Relaxed crystal structures

MgSe (P63mc), relaxed in HSE06:
{"group": "P6_3mc", "cell": {"a": 4.235, "c": 6.798}, "sites": [["Mg", "2b", "1/3", "2/3", 0], ["Se", "2b", "1/3", "2/3", 0.3798]]}

Cu2MgSiSeS3 (Pmn21), relaxed in HSE06:
{"group": "Pmn2_1", "cell": {"a": 7.637, "b": 6.619, "c": 6.255}, "sites": [["Cu", "4b", 0.2408, 0.3327, 0], ["Mg", "2a", 0, 0.8479, 0.9642], ["Si", "2a", 0, 0.1862, 0.4886], ["Se", "2a", 0, 0.8587, 0.3791], ["S", "2a", 0, 0.194, 0.8309], ["S", "4b", 0.2273, 0.3383, 0.3688]]}
